Relaxed structures: WS2 on HfSSe

In the stack, the two sheets are strained by up to about 3% to share a cell.

The stack (Hf3S11Se3W4), relaxed in r2SCAN+rVV10:
21
Lattice="6.3683 0 0 3.1841 5.5151 0 0 0 23.5431" pbc="T T F"
S 5.307 1.839 6.996
S 2.123 3.677 6.996
S 5.307 5.514 6.996
Hf 0.001 0 8.387
Hf 3.184 1.838 8.385
Hf 6.369 3.677 8.387
Se 4.244 0.002 9.997
Se 1.065 1.838 9.994
Se 4.245 3.676 9.998
S 3.493 2.007 13.417
S 6.674 2.009 13.424
S 5.088 4.768 13.419
S 8.272 4.763 13.421
W 0.31 0.17 14.98
W 3.495 0.17 14.98
W 1.902 2.927 14.98
W 5.085 2.928 14.98
S 3.494 2.009 16.539
S 6.678 2.009 16.54
S 5.086 4.767 16.539
S 8.27 4.766 16.539
